Relaxed surfaces of La3SiGe2 (Pnma)

Miller indices refer to the conventional cell with roughly a = 8.5 Å, b = 12.2 Å, c = 6.1 Å. A slab's termination, or an adsorbate's site, needn't be the most stable one. Unless it was free, the lattice is the bulk crystal's, which may come from another functional.

A (010) slab with N added as an adsorbate (8 Ge, 12 La, 1 N and 4 Si atoms), relaxed in RPBE with the first 16 atoms held:
25
Lattice="6.1567 0 0 0 8.5597 0 0 0 25.9613" pbc="T T F"
Ge 0.51 4.018 6.526
Ge 2.568 8.298 6.526
La 3.683 2.712 6.563
La 5.552 6.992 6.563
Si 3.868 0.292 8.589
La 0.722 1.533 8.565
Si 5.367 4.572 8.589
La 2.356 5.813 8.565
La 3.809 2.724 10.671
Ge 0.795 3.975 10.674
La 5.426 7.004 10.671
Ge 2.284 8.255 10.674
Ge 3.873 0.305 12.787
La 0.731 1.556 12.79
Ge 5.362 4.584 12.787
La 2.347 5.836 12.79
La 5.604 7.028 14.91
Si 2.425 8.267 14.888
Si 0.98 3.927 15.029
La 3.981 2.723 15.055
N 2.211 3.426 16.447
Ge 3.805 0.085 16.918
Ge 5.561 4.714 16.867
La 0.964 1.687 17.107
La 2.509 5.646 17.091

A (010) slab (8 Ge, 12 La and 4 Si atoms), relaxed in RPBE with the first 16 atoms held:
24
Lattice="6.1567 0 0 0 8.5597 0 0 0 25.9613" pbc="T T F"
Ge 0.51 4.018 6.526
Ge 2.568 8.298 6.526
La 3.683 2.712 6.563
La 5.552 6.992 6.563
Si 3.868 0.292 8.589
La 0.722 1.533 8.565
Si 5.367 4.572 8.589
La 2.356 5.813 8.565
La 3.809 2.724 10.671
Ge 0.795 3.975 10.674
La 5.426 7.004 10.671
Ge 2.284 8.255 10.674
Ge 3.873 0.305 12.787
La 0.731 1.556 12.79
Ge 5.362 4.584 12.787
La 2.347 5.836 12.79
La 3.795 2.743 14.901
Si 0.775 3.988 14.867
La 5.428 7.021 14.901
Si 2.282 8.26 14.865
Ge 3.567 0.247 16.934
La 0.59 1.564 16.893
Ge 5.636 4.529 16.939
La 2.452 5.835 16.902
